Relaxed structures from a DFT study of these cases:
- dicarbonyl(methylcyclopentadienyl)(nitrosyl)molybdenum adsorbed on a full inhibitor layer of bis(dimethylamino)dimethylsilane (bound by SiMe2(NMe2)2 + H* → SiC4H12N* + C2H7N; 1.8 per nm²) on amorphous Al2O3 with 7.2 OH per nm²
- the reaction [C4H12NSi]* + Mo(MeCp)(CO)2(NO) → [C4H12NSi]Mo(MeCp)(CO)(NO)* + CO (Mo(MeCp)(CO)2(NO) = dicarbonyl(methylcyclopentadienyl)(nitrosyl)molybdenum) at a full inhibitor layer of bis(dimethylamino)dimethylsilane (bound by SiMe2(NMe2)2 + H* → SiC4H12N* + C2H7N; 1.8 per nm²) on amorphous Al2O3 with 7.2 OH per nm²
- the reaction Mo(MeCp)(CO)2(NO) → Mo(MeCp)(CO)(NO)* + CO (Mo(MeCp)(CO)2(NO) = dicarbonyl(methylcyclopentadienyl)(nitrosyl)molybdenum) at a full inhibitor layer of bis(dimethylamino)dimethylsilane (bound by SiMe2(NMe2)2 + H* → SiC4H12N* + C2H7N; 1.8 per nm²) on amorphous Al2O3 with 7.2 OH per nm²
- the reaction O-H* + Mo(MeCp)(CO)2(NO) → O-Mo(CO)2(NO)* + MeCpH (Mo(MeCp)(CO)2(NO) = dicarbonyl(methylcyclopentadienyl)(nitrosyl)molybdenum) at a full inhibitor layer of bis(dimethylamino)dimethylsilane (bound by SiMe2(NMe2)2 + H* → SiC4H12N* + C2H7N; 1.8 per nm²) on amorphous Al2O3 with 7.2 OH per nm²
- dicarbonyl(methylcyclopentadienyl)(nitrosyl)molybdenum adsorbed on a full inhibitor layer of bis(dimethylamino)dimethylsilane (bound by SiMe2(NMe2)2 + H* → SiC4H12N* + C2H7N; 1.8 per nm²), less one molecule per cell, on amorphous Al2O3 with 7.2 OH per nm²
- the reaction Mo(MeCp)(CO)2(NO) → Mo(MeCp)(CO)(NO)* + CO (Mo(MeCp)(CO)2(NO) = dicarbonyl(methylcyclopentadienyl)(nitrosyl)molybdenum) at a full inhibitor layer of bis(dimethylamino)dimethylsilane (bound by SiMe2(NMe2)2 + H* → SiC4H12N* + C2H7N; 1.8 per nm²), less one molecule per cell, on amorphous Al2O3 with 7.2 OH per nm²
- the reaction O-H* + Mo(MeCp)(CO)2(NO) → O-Mo(CO)2(NO)* + MeCpH (Mo(MeCp)(CO)2(NO) = dicarbonyl(methylcyclopentadienyl)(nitrosyl)molybdenum) at a full inhibitor layer of bis(dimethylamino)dimethylsilane (bound by SiMe2(NMe2)2 + H* → SiC4H12N* + C2H7N; 1.8 per nm²), less one molecule per cell, on amorphous Al2O3 with 7.2 OH per nm²
- the reaction [C4H12NSi]* + Mo(MeCp)(CO)2(NO) → [C4H12NSi]Mo(MeCp)(CO)(NO)* + CO (Mo(MeCp)(CO)2(NO) = dicarbonyl(methylcyclopentadienyl)(nitrosyl)molybdenum) at a full inhibitor layer of bis(dimethylamino)dimethylsilane (bound by SiMe2(NMe2)2 + H* → SiC4H12N* + C2H7N; 1.8 per nm²), less one molecule per cell, on amorphous Al2O3 with 7.2 OH per nm²

They can include metastable forms and reference structures, such as a clean host or a free molecule. Learned potentials proposed many of the starting structures, and made any amorphous part.

A slab (Al36C16H43MoN3O64Si2), relaxed in r2SCAN+rVV10 with the first 52 atoms held:
165
Lattice="10.3634 0 0 -0.0736 10.699 0 0 0 32.5" pbc="T T F"
H 0.559 4.656 6
H 9.607 0.713 6.199
H 5.632 10.403 6.731
O 0.467 5.129 6.829
O 9.748 10.666 6.761
H 9.216 6.821 7.071
O 5.081 10.394 7.52
H 5.85 3.325 7.611
H 1.074 0.032 7.696
O 8.667 6.339 7.703
O 9.895 2.857 7.856
O 7.309 9.059 7.923
O 7.394 1.112 8.008
O 5.21 2.731 8.013
O 2.407 3.369 8.13
Al 9.449 4.684 8.081
Al 1.776 5.05 8.104
O 2.843 6.349 8.106
Al 8.641 10.293 8.097
O 1.708 0.529 8.281
Al 1.059 2.227 8.485
Al 5.694 1.061 8.626
O 7.882 4.029 8.639
O 9.609 8.793 8.656
Al 8.473 2.212 8.85
Al 5.698 9.097 8.78
Al 8.071 7.672 8.858
O 3.776 9.044 9.201
Al 3.864 3.176 9.336
O 0.419 4.942 9.326
O 9.387 0.712 9.424
Al 3.141 7.388 9.432
O 4.031 1.361 9.509
O 6.329 7.542 9.528
Al 2.936 10.63 9.5
O 5.972 10.427 9.972
Al 6.879 4.149 10.114
O 0.801 2.328 10.245
O 5.134 4.168 10.174
Al 10.305 8.272 10.16
O 1.593 7.613 10.329
O 9.011 7.104 10.36
O 7.605 2.534 10.503
O 2.728 4.054 10.619
Al 0.226 0.58 10.739
O 4.096 6.629 10.674
Al 0.954 4.024 10.781
O 1.936 10.629 10.955
O 7.274 5.504 11.122
Al 5.875 6.843 11.183
O 9.971 9.604 11.252
Al 4.009 4.947 11.604
Al 5.881 10.117 11.641
Al 8.892 5.932 11.702
O 10.058 4.545 11.956
Al 8.01 1.81 12.086
Al 1.992 7.265 12.085
O 9.741 1.329 12.212
O 6.367 8.451 12.202
O 4.384 10.535 12.502
O 6.885 0.544 12.579
O 2.475 5.644 12.569
O 5.235 5.971 12.615
O 0.276 7.42 12.666
Al 2.548 10.396 12.691
O 4.508 3.565 12.759
Al 10.098 9.12 12.895
O 2.726 8.536 13.07
O 7.622 3.113 13.174
O 2.307 1.426 13.329
O 8.619 5.923 13.51
O 0.871 10.23 13.539
Al 0.391 1.21 13.714
Al 3.493 2.589 13.825
Al 6.007 3.339 13.767
Al 9.685 4.363 13.814
Al 7.067 8.521 13.885
O 8.816 8.604 13.944
Al 5.351 0.236 14.04
O 0.316 2.917 14.348
Al 2.274 5.353 14.316
Al 5.132 6.153 14.317
O 5.071 1.915 14.489
O 0.554 5.516 14.544
Al 9.962 7.044 14.462
H 1.258 3.25 14.658
O 2.639 3.738 14.809
O 6.491 7.153 14.809
O 6.624 10.009 14.807
O 9.392 0.936 14.934
O 6.047 4.722 14.889
O 3.493 6.571 14.861
Al 2.839 8.329 14.943
O 3.892 9.971 14.91
Al 7.64 5.622 15.087
O 0.972 8.064 15.206
O 8.647 4.127 15.325
Al 8.043 10.673 15.689
Al 9.124 2.51 15.882
O 8.851 6.734 15.944
H 3.917 10.071 15.877
H 0.757 8.373 16.111
H 8.537 7.586 16.318
O 7.614 1.543 16.492
O 3.086 8.499 16.704
O 8.498 9.393 16.765
H 4.503 1.351 16.92
H 9.395 9.372 17.125
H 4.599 3.688 17.188
O 10.049 2.569 17.339
H 0.525 3.032 17.343
H 1.032 5.973 17.287
H 5.419 5.229 17.41
H 5.263 10.598 17.535
H 1.747 10.654 17.457
H 2.732 5.563 17.553
C 5.123 0.957 17.727
Si 6.735 1.868 17.892
C 5.25 4.242 17.862
C 1.891 6.144 17.945
O 2.475 2.729 18.022
Si 2.367 7.95 18.035
N 6.512 3.559 18.062
H 0.232 0.193 18.179
H 7.606 5.351 18.19
N 0.851 8.877 18.156
C 1.09 10.324 18.263
H 4.545 1.004 18.652
H 8.485 3.913 18.682
C 7.505 4.391 18.716
H 4.716 4.409 18.807
H 1.649 5.729 18.928
H 10.062 7.372 19.071
H 8.788 1.478 19.172
N 2.474 2.763 19.194
C -0.049 8.423 19.22
H 9.381 8.994 19.203
H 1.562 10.599 19.22
H 7.709 0.083 19.255
C 7.746 1.176 19.29
H 4.356 7.664 19.456
C 3.449 8.272 19.517
H 3.759 9.318 19.567
H 7.24 4.618 19.76
H 9.765 3.277 20.235
H 0.394 8.543 20.223
H 7.381 1.499 20.267
H 2.956 8.015 20.459
H 0.004 0.787 21.037
Mo 2.306 2.831 20.998
H 0.12 5.791 21.035
C 10.324 3.02 21.122
C 3.453 4.423 21.188
C 3.879 1.665 21.322
O 4.055 5.391 21.356
O 4.766 0.964 21.535
C 0.288 1.699 21.541
C 0.299 5.426 22.046
C 0.505 3.946 22.052
H 1.162 5.955 22.452
C 1.049 1.803 22.731
H 9.792 5.689 22.653
C 1.186 3.179 23.052
H 1.459 0.978 23.294
H 1.7 3.584 23.912

A slab (Al36C16H43MoN3O64Si2), relaxed in r2SCAN+rVV10 with the first 52 atoms held:
165
Lattice="10.3634 0 0 -0.0736 10.699 0 0 0 32.5" pbc="T T F"
H 0.559 4.656 6
H 9.607 0.713 6.199
H 5.632 10.403 6.731
O 0.467 5.129 6.829
O 9.748 10.666 6.761
H 9.216 6.821 7.071
O 5.081 10.394 7.52
H 5.85 3.325 7.611
H 1.074 0.032 7.696
O 8.667 6.339 7.703
O 9.895 2.857 7.856
O 7.309 9.059 7.923
O 7.394 1.112 8.008
O 5.21 2.731 8.013
O 2.407 3.369 8.13
Al 9.449 4.684 8.081
Al 1.776 5.05 8.104
O 2.843 6.349 8.106
Al 8.641 10.293 8.097
O 1.708 0.529 8.281
Al 1.059 2.227 8.485
Al 5.694 1.061 8.626
O 7.882 4.029 8.639
O 9.609 8.793 8.656
Al 8.473 2.212 8.85
Al 5.698 9.097 8.78
Al 8.071 7.672 8.858
O 3.776 9.044 9.201
Al 3.864 3.176 9.336
O 0.419 4.942 9.326
O 9.387 0.712 9.424
Al 3.141 7.388 9.432
O 4.031 1.361 9.509
O 6.329 7.542 9.528
Al 2.936 10.63 9.5
O 5.972 10.427 9.972
Al 6.879 4.149 10.114
O 0.801 2.328 10.245
O 5.134 4.168 10.174
Al 10.305 8.272 10.16
O 1.593 7.613 10.329
O 9.011 7.104 10.36
O 7.605 2.534 10.503
O 2.728 4.054 10.619
Al 0.226 0.58 10.739
O 4.096 6.629 10.674
Al 0.954 4.024 10.781
O 1.936 10.629 10.955
O 7.274 5.504 11.122
Al 5.875 6.843 11.183
O 9.971 9.604 11.252
Al 4.009 4.947 11.604
Al 5.879 10.119 11.643
Al 8.893 5.933 11.702
O 10.053 4.543 11.95
Al 8.012 1.812 12.087
Al 1.99 7.263 12.082
O 9.739 1.324 12.215
O 6.364 8.455 12.208
O 4.382 10.535 12.508
O 6.881 0.551 12.578
O 2.473 5.642 12.565
O 5.235 5.968 12.615
O 0.271 7.413 12.658
Al 2.546 10.395 12.69
O 4.51 3.562 12.759
Al 10.096 9.115 12.894
O 2.722 8.536 13.068
O 7.633 3.118 13.178
O 2.31 1.42 13.336
O 8.613 5.912 13.511
O 0.868 10.226 13.538
Al 0.389 1.205 13.718
Al 3.494 2.587 13.829
Al 6.011 3.338 13.766
Al 9.669 4.351 13.806
Al 7.066 8.528 13.895
O 8.814 8.593 13.937
Al 5.348 0.236 14.045
O 0.314 2.916 14.324
Al 2.27 5.349 14.311
Al 5.132 6.153 14.317
O 5.075 1.916 14.495
O 0.547 5.505 14.535
Al 9.959 7.036 14.454
H 1.249 3.246 14.646
O 2.64 3.738 14.812
O 6.489 7.154 14.812
O 6.63 10.026 14.815
O 6.049 4.72 14.89
O 3.491 6.568 14.854
Al 2.831 8.325 14.938
O 3.9 9.961 14.92
O 9.397 0.94 14.955
Al 7.641 5.619 15.091
O 0.967 8.053 15.196
O 8.653 4.121 15.344
Al 8.041 10.688 15.714
Al 9.165 2.513 15.906
O 8.852 6.729 15.941
H 3.926 10.05 15.887
H 0.751 8.321 16.122
H 8.532 7.582 16.311
O 7.669 1.551 16.57
O 3.072 8.483 16.701
O 8.481 9.374 16.752
H 4.598 1.441 16.982
H 1.144 5.863 17.06
H 9.385 9.316 17.087
O 10.226 2.591 17.275
H 0.426 3.366 17.329
H 5.606 5.186 17.344
H 4.666 3.703 17.487
H 2.814 5.455 17.496
H 1.632 10.542 17.67
H 5.234 10.677 17.699
C 5.163 1.056 17.834
C 1.931 6.022 17.805
Si 6.822 1.884 17.998
C 5.418 4.315 17.987
Si 2.341 7.838 17.983
H 7.953 5.216 18.067
N 0.766 8.661 18.093
N 6.634 3.57 18.231
H -0.013 10.631 18.303
C 0.936 10.092 18.382
H 4.557 1.194 18.734
C 7.691 4.411 18.77
H 1.573 5.613 18.754
H 9.979 7.026 18.772
H 4.995 4.699 18.925
H 8.597 3.833 18.95
C 10.199 8.055 19.059
H 9.255 8.605 19.07
H 7.923 0.06 19.209
C 7.831 1.138 19.367
H 8.839 1.559 19.383
H 1.018 1.966 19.352
H 2.796 3.959 19.382
H 4.301 7.563 19.435
H 1.326 10.255 19.393
C 3.374 8.142 19.501
H 3.656 9.195 19.58
H 7.383 4.879 19.714
C 1.765 2.128 20.119
C 2.694 3.2 20.139
H 0.237 8.058 20.082
H 7.373 1.309 20.343
H 2.865 7.853 20.423
H 5.582 3.591 21.092
C 1.995 1.331 21.276
C 3.519 3.073 21.303
H 4.528 4.971 21.398
H 1.455 0.442 21.564
C 4.7 3.923 21.648
O 8.628 3.472 21.854
N 9.798 3.504 21.917
C 3.068 1.922 21.998
Mo 1.248 3.469 21.985
C 1.363 5.436 22.054
O 1.444 6.587 22.069
H 4.937 3.862 22.71
H 3.478 1.555 22.928
C 1.217 3.448 23.962
O 1.219 3.393 25.111

A slab (Al36C16H43MoN3O64Si2), relaxed in r2SCAN+rVV10 with the first 52 atoms held:
165
Lattice="10.3634 0 0 -0.0736 10.699 0 0 0 32.5" pbc="T T F"
H 0.559 4.656 6
H 9.607 0.713 6.199
H 5.632 10.403 6.731
O 0.467 5.129 6.829
O 9.748 10.666 6.761
H 9.216 6.821 7.071
O 5.081 10.394 7.52
H 5.85 3.325 7.611
H 1.074 0.032 7.696
O 8.667 6.339 7.703
O 9.895 2.857 7.856
O 7.309 9.059 7.923
O 7.394 1.112 8.008
O 5.21 2.731 8.013
O 2.407 3.369 8.13
Al 9.449 4.684 8.081
Al 1.776 5.05 8.104
O 2.843 6.349 8.106
Al 8.641 10.293 8.097
O 1.708 0.529 8.281
Al 1.059 2.227 8.485
Al 5.694 1.061 8.626
O 7.882 4.029 8.639
O 9.609 8.793 8.656
Al 8.473 2.212 8.85
Al 5.698 9.097 8.78
Al 8.071 7.672 8.858
O 3.776 9.044 9.201
Al 3.864 3.176 9.336
O 0.419 4.942 9.326
O 9.387 0.712 9.424
Al 3.141 7.388 9.432
O 4.031 1.361 9.509
O 6.329 7.542 9.528
Al 2.936 10.63 9.5
O 5.972 10.427 9.972
Al 6.879 4.149 10.114
O 0.801 2.328 10.245
O 5.134 4.168 10.174
Al 10.305 8.272 10.16
O 1.593 7.613 10.329
O 9.011 7.104 10.36
O 7.605 2.534 10.503
O 2.728 4.054 10.619
Al 0.226 0.58 10.739
O 4.096 6.629 10.674
Al 0.954 4.024 10.781
O 1.936 10.629 10.955
O 7.274 5.504 11.122
Al 5.875 6.843 11.183
O 9.971 9.604 11.252
Al 4.009 4.947 11.604
Al 5.879 10.116 11.64
Al 8.891 5.932 11.701
O 10.059 4.547 11.955
Al 8.008 1.812 12.088
Al 1.994 7.266 12.084
O 9.738 1.328 12.212
O 6.367 8.453 12.204
O 4.383 10.538 12.499
O 6.88 0.545 12.582
O 2.475 5.645 12.568
O 5.237 5.97 12.616
O 0.278 7.423 12.668
Al 2.549 10.4 12.69
O 4.507 3.566 12.76
Al 10.098 9.123 12.895
O 2.728 8.538 13.067
O 7.618 3.113 13.175
O 2.307 1.427 13.329
O 8.62 5.924 13.511
O 0.869 10.233 13.54
Al 0.388 1.213 13.713
Al 3.493 2.589 13.828
Al 6.004 3.342 13.77
Al 9.69 4.367 13.815
Al 7.069 8.523 13.888
O 8.819 8.606 13.946
Al 5.357 0.242 14.034
O 0.317 2.92 14.338
Al 2.276 5.352 14.315
Al 5.134 6.152 14.318
O 5.072 1.917 14.492
O 0.556 5.519 14.544
Al 9.966 7.048 14.462
H 1.255 3.248 14.655
O 2.644 3.741 14.811
O 6.492 7.153 14.809
O 6.624 10.012 14.811
O 9.383 0.943 14.933
O 6.046 4.722 14.896
O 3.496 6.571 14.856
Al 2.849 8.329 14.934
O 3.896 9.977 14.904
Al 7.641 5.624 15.087
O 0.982 8.065 15.207
O 8.648 4.128 15.328
Al 8.041 10.675 15.694
Al 9.119 2.512 15.889
O 8.853 6.735 15.943
H 3.927 10.067 15.871
H 0.765 8.366 16.116
H 8.539 7.586 16.321
O 7.617 1.543 16.513
O 3.122 8.494 16.694
O 8.5 9.392 16.766
H 4.528 1.41 16.995
H 9.398 9.362 17.12
H 1.077 5.992 17.203
H 1.71 10.627 17.231
O 10.07 2.549 17.325
H 4.677 3.722 17.345
H 0.485 3.105 17.372
H 5.562 5.239 17.483
H 2.748 5.555 17.588
H 5.242 10.635 17.609
C 5.143 1.002 17.8
Si 6.785 1.863 17.945
C 1.892 6.153 17.917
C 5.368 4.277 17.978
Si 2.385 7.951 18.015
H 0.268 0.218 18.081
N 0.883 8.901 18.119
C 1.13 10.35 18.113
O 2.451 2.838 18.167
N 6.603 3.549 18.183
H 7.836 5.258 18.271
H 4.574 1.076 18.731
C 7.616 4.349 18.85
H 8.552 3.797 18.935
H 4.864 4.503 18.932
H 1.57 5.756 18.882
H 1.69 10.689 18.999
H 7.861 0.034 19.17
H 8.838 1.506 19.221
H 10.134 7.457 19.173
C 0.015 8.518 19.238
H 9.441 9.08 19.208
C 7.82 1.119 19.299
N 2.461 2.8 19.337
H 4.379 7.664 19.426
C 3.466 8.262 19.506
H 3.771 9.311 19.56
H 7.285 4.663 19.851
H 0.483 8.706 20.217
H 7.418 1.342 20.289
H 2.976 7.985 20.442
H 0.063 0.817 20.633
Mo 2.422 2.687 21.149
C 4.385 2.903 21.278
O 5.53 2.982 21.383
H 9.141 3.152 21.356
C 2.2 4.631 21.371
H 2.281 10.311 21.397
C 0.69 1.111 21.463
O 2.005 5.752 21.559
C 1.899 0.474 21.862
C 0.426 2.195 22.343
C 9.567 3.055 22.354
H 9.784 4.053 22.734
C 2.396 1.173 22.992
H 8.8 2.613 22.997
C 1.498 2.227 23.291
H 3.306 0.944 23.525
H 1.595 2.932 24.103

A slab (Al36C8H36N2O61Si2), relaxed in r2SCAN+rVV10 with the first 52 atoms held:
145
Lattice="10.3634 0 0 -0.0736 10.699 0 0 0 27.5" pbc="T T F"
H 0.559 4.656 6
H 9.607 0.713 6.199
H 5.632 10.403 6.731
O 0.467 5.129 6.829
O 9.748 10.666 6.761
H 9.216 6.821 7.071
O 5.081 10.394 7.52
H 5.85 3.325 7.611
H 1.074 0.032 7.696
O 8.667 6.339 7.703
O 9.895 2.857 7.856
O 7.309 9.059 7.923
O 7.394 1.112 8.008
O 5.21 2.731 8.013
O 2.407 3.369 8.13
Al 9.449 4.684 8.081
Al 1.776 5.05 8.104
O 2.843 6.349 8.106
Al 8.641 10.293 8.097
O 1.708 0.529 8.281
Al 1.059 2.227 8.485
Al 5.694 1.061 8.626
O 7.882 4.029 8.639
O 9.609 8.793 8.656
Al 8.473 2.212 8.85
Al 5.698 9.097 8.78
Al 8.071 7.672 8.858
O 3.776 9.044 9.201
Al 3.864 3.176 9.336
O 0.419 4.942 9.326
O 9.387 0.712 9.424
Al 3.141 7.388 9.432
O 4.031 1.361 9.509
O 6.329 7.542 9.528
Al 2.936 10.63 9.5
O 5.972 10.427 9.972
Al 6.879 4.149 10.114
O 0.801 2.328 10.245
O 5.134 4.168 10.174
Al 10.305 8.272 10.16
O 1.593 7.613 10.329
O 9.011 7.104 10.36
O 7.605 2.534 10.503
O 2.728 4.054 10.619
Al 0.226 0.58 10.739
O 4.096 6.629 10.674
Al 0.954 4.024 10.781
O 1.936 10.629 10.955
O 7.274 5.504 11.122
Al 5.875 6.843 11.183
O 9.971 9.604 11.252
Al 4.009 4.947 11.604
Al 5.88 10.118 11.642
Al 8.892 5.934 11.702
O 10.055 4.546 11.951
Al 8.01 1.813 12.087
Al 1.991 7.263 12.083
O 9.739 1.326 12.213
O 6.366 8.453 12.204
O 4.383 10.534 12.504
O 6.881 0.549 12.58
O 2.475 5.643 12.568
O 5.236 5.97 12.617
O 0.272 7.415 12.66
Al 2.548 10.395 12.689
O 4.51 3.565 12.762
Al 10.099 9.118 12.894
O 2.723 8.535 13.069
O 7.626 3.117 13.178
O 2.311 1.422 13.333
O 8.614 5.918 13.512
O 0.871 10.229 13.536
Al 0.392 1.208 13.713
Al 3.494 2.589 13.828
Al 6.008 3.34 13.773
Al 9.677 4.359 13.808
Al 7.067 8.523 13.889
O 8.816 8.599 13.94
Al 5.355 0.236 14.04
O 0.316 2.92 14.323
Al 2.272 5.351 14.315
Al 5.132 6.154 14.319
O 5.073 1.914 14.494
O 0.551 5.512 14.538
Al 9.959 7.04 14.457
H 1.25 3.248 14.648
O 2.642 3.739 14.813
O 6.491 7.154 14.812
O 6.632 10.017 14.81
O 9.4 0.939 14.943
O 6.045 4.723 14.899
O 3.492 6.572 14.859
Al 2.835 8.329 14.941
O 3.905 9.958 14.914
Al 7.641 5.62 15.093
O 0.967 8.062 15.196
O 8.651 4.124 15.335
Al 8.051 10.675 15.697
Al 9.15 2.511 15.893
O 8.853 6.732 15.943
H 3.933 10.051 15.881
H 0.749 8.369 16.103
H 8.541 7.585 16.317
O 7.645 1.541 16.526
O 3.064 8.498 16.706
O 8.501 9.382 16.757
H 4.559 1.282 16.913
H 9.396 9.352 17.122
H 1.019 5.946 17.183
O 10.163 2.575 17.289
H 0.426 3.296 17.367
H 4.467 3.517 17.389
H 5.243 5.094 17.409
H 2.718 5.527 17.454
H 5.274 10.546 17.613
H 1.723 10.624 17.63
C 5.147 0.915 17.757
Si 6.751 1.844 17.925
C 1.871 6.091 17.855
C 5.154 4.146 17.955
Si 2.335 7.897 18.01
N 6.451 3.519 18.101
H 7.557 5.318 18.06
H 0.157 0.099 18.247
N 0.809 8.798 18.159
C 1.015 10.239 18.366
H 4.539 1.012 18.659
H 8.418 3.932 18.725
C 7.44 4.413 18.674
H 1.615 5.653 18.823
H 4.697 4.372 18.93
H 10.01 7.22 18.935
H 7.895 0.105 19.218
C 10.249 8.259 19.165
H 9.314 8.824 19.165
C 7.776 1.186 19.327
H 8.774 1.629 19.321
H 4.324 7.556 19.418
H 1.404 10.463 19.371
C 3.416 8.161 19.506
H 3.727 9.204 19.592
H 7.155 4.743 19.684
H 0.3 8.31 20.183
H 7.308 1.384 20.293
H 2.919 7.875 20.436

A slab (Al36C8H36N2O61Si2), relaxed in r2SCAN+rVV10 with the first 52 atoms held:
145
Lattice="10.3634 0 0 -0.0736 10.699 0 0 0 27.5" pbc="T T F"
H 0.559 4.656 6
H 9.607 0.713 6.199
H 5.632 10.403 6.731
O 0.467 5.129 6.829
O 9.748 10.666 6.761
H 9.216 6.821 7.071
O 5.081 10.394 7.52
H 5.85 3.325 7.611
H 1.074 0.032 7.696
O 8.667 6.339 7.703
O 9.895 2.857 7.856
O 7.309 9.059 7.923
O 7.394 1.112 8.008
O 5.21 2.731 8.013
O 2.407 3.369 8.13
Al 9.449 4.684 8.081
Al 1.776 5.05 8.104
O 2.843 6.349 8.106
Al 8.641 10.293 8.097
O 1.708 0.529 8.281
Al 1.059 2.227 8.485
Al 5.694 1.061 8.626
O 7.882 4.029 8.639
O 9.609 8.793 8.656
Al 8.473 2.212 8.85
Al 5.698 9.097 8.78
Al 8.071 7.672 8.858
O 3.776 9.044 9.201
Al 3.864 3.176 9.336
O 0.419 4.942 9.326
O 9.387 0.712 9.424
Al 3.141 7.388 9.432
O 4.031 1.361 9.509
O 6.329 7.542 9.528
Al 2.936 10.63 9.5
O 5.972 10.427 9.972
Al 6.879 4.149 10.114
O 0.801 2.328 10.245
O 5.134 4.168 10.174
Al 10.305 8.272 10.16
O 1.593 7.613 10.329
O 9.011 7.104 10.36
O 7.605 2.534 10.503
O 2.728 4.054 10.619
Al 0.226 0.58 10.739
O 4.096 6.629 10.674
Al 0.954 4.024 10.781
O 1.936 10.629 10.955
O 7.274 5.504 11.122
Al 5.875 6.843 11.183
O 9.971 9.604 11.252
Al 4.009 4.947 11.604
Al 5.875 10.115 11.639
Al 8.893 5.926 11.707
O 10.063 4.544 11.954
Al 8.003 1.811 12.091
Al 1.992 7.278 12.082
O 9.727 1.312 12.204
O 6.366 8.455 12.204
O 4.377 10.546 12.493
O 6.865 0.551 12.583
O 2.477 5.652 12.565
O 5.234 5.974 12.617
O 0.281 7.432 12.668
Al 2.545 10.392 12.691
O 4.49 3.597 12.8
Al 10.095 9.135 12.899
O 2.736 8.532 13.077
O 7.604 3.112 13.175
O 2.299 1.432 13.307
O 8.623 5.917 13.512
O 0.883 10.229 13.541
Al 0.369 1.218 13.72
Al 3.503 2.55 13.792
Al 6.01 3.349 13.802
Al 9.694 4.331 13.827
Al 7.076 8.526 13.887
O 8.824 8.601 13.95
Al 5.366 0.237 14.027
Al 2.257 5.401 14.297
Al 5.147 6.167 14.319
O 0.237 2.882 14.375
Al 9.968 7.042 14.449
O 5.059 1.915 14.494
O 0.552 5.5 14.54
H 1.593 3.335 14.785
O 2.571 3.712 14.797
O 6.502 7.16 14.811
O 6.627 10.012 14.806
O 9.396 0.853 14.931
O 6.038 4.734 14.913
O 3.503 6.555 14.877
O 3.904 9.981 14.892
Al 2.831 8.342 14.958
Al 7.655 5.623 15.102
O 1.01 7.986 15.233
O 8.642 4.136 15.348
Al 8.027 10.682 15.715
Al 9.241 2.503 15.801
O 8.868 6.748 15.936
H 3.943 10.057 15.861
H 0.89 7.865 16.223
H 8.568 7.603 16.317
O 7.66 1.58 16.482
O 3.123 8.54 16.712
O 8.395 9.395 16.825
H 4.58 1.131 17
H 2.36 5.973 17.177
O 10.16 2.507 17.274
H 0.578 3.055 17.34
H 4.915 4.895 17.298
H 0.658 5.456 17.286
H 9.135 9.522 17.422
H 4.287 3.269 17.56
H 0.845 10.506 17.649
H 5.461 10.458 17.607
C 5.256 0.802 17.793
H 7.209 5.411 17.775
C 1.455 6.015 17.789
Si 6.783 1.866 17.883
N 6.327 3.512 18.014
C 4.973 4.018 17.956
N 1.043 7.408 17.978
Si 2.356 8.579 18.127
H 2.405 0.319 18.41
H 8.305 4.151 18.356
C 7.28 4.522 18.422
C 1.564 10.24 18.431
H 9.421 6.925 18.475
H 4.708 0.83 18.738
H 1.675 5.522 18.748
H 4.609 4.326 18.948
C 10.273 7.469 18.894
H 9.969 8.501 19.071
H 8.852 1.815 19.221
H 8.021 0.26 19.263
C 7.871 1.343 19.297
H 4.001 7.148 19.286
H 7.097 4.874 19.448
H 1.058 10.323 19.396
C 3.529 8.112 19.497
H 4.329 8.849 19.598
H 0.148 7.021 19.87
H 7.423 1.592 20.262
H 3.023 8.036 20.463
